Relaxed point defects in FeCoPt2 (P4/mmm)

Each is one defect in a periodic cell, named by the atoms that it adds and removes. Nearby atoms may have rearranged, and its site needn't be the most stable one. Unless it was free, the lattice is the bulk crystal's, which may come from another functional.

One Co vacancy (Co15Fe16Pt32, net moment 94.4 μB), relaxed in r2SCAN:
63
Lattice="0 -7.6613 7.4426 -7.6613 0 7.4426 -15.3226 -15.3226 14.8852" pbc="T T T"
Co -1.915 -1.915 3.721
Pt -3.833 -5.746 5.584
Pt -5.746 -3.833 5.584
Pt -1.916 -3.83 5.579
Pt -3.83 -1.916 5.579
Fe -7.661 -7.661 7.443
Fe -3.831 -7.661 7.443
Co -5.746 -5.746 7.443
Fe -7.661 -3.831 7.443
Fe -3.831 -3.831 7.443
Pt -7.662 -9.576 9.307
Pt -3.83 -9.576 9.307
Pt -9.576 -7.662 9.307
Pt -5.746 -7.659 9.302
Pt -7.659 -5.746 9.302
Pt -3.833 -5.746 9.302
Pt -9.576 -3.83 9.307
Pt -5.746 -3.833 9.302
Co -9.577 -9.577 11.164
Co -5.746 -9.577 11.164
Fe -7.655 -7.655 11.168
Co -9.577 -5.746 11.164
Pt -11.501 -13.407 13.044
Pt -7.659 -13.407 13.026
Pt -13.407 -11.501 13.044
Pt -9.576 -11.491 13.021
Pt -11.491 -9.576 13.021
Pt -7.662 -9.577 13.021
Pt -13.407 -7.659 13.026
Pt -9.577 -7.662 13.021
Co -9.58 -13.407 14.885
Fe -11.488 -11.488 14.885
Co -13.407 -9.58 14.885
Co -9.577 -9.577 14.885
Fe -7.665 -7.665 14.885
Pt -15.323 -17.238 16.749
Pt -11.491 -17.238 16.749
Pt -17.238 -15.323 16.749
Pt -13.407 -15.314 16.726
Pt -15.314 -13.407 16.726
Pt -11.501 -13.407 16.726
Pt -17.238 -11.491 16.749
Pt -13.407 -11.501 16.726
Co -13.407 -17.238 18.607
Fe -15.317 -15.317 18.603
Fe -11.498 -15.317 18.603
Co -17.238 -13.407 18.607
Co -13.407 -13.407 18.586
Fe -15.317 -11.498 18.603
Fe -11.498 -11.498 18.603
Pt -15.314 -21.069 20.487
Pt -15.323 -17.238 20.464
Pt -21.069 -15.314 20.487
Pt -17.238 -15.323 20.464
Co -17.235 -21.069 22.328
Fe -15.326 -19.15 22.328
Co -21.069 -17.235 22.328
Co -17.238 -17.238 22.328
Fe -19.15 -15.326 22.328
Fe -19.159 -22.978 26.053
Co -21.069 -21.069 26.069
Fe -22.978 -19.159 26.053
Fe -19.159 -19.159 26.053
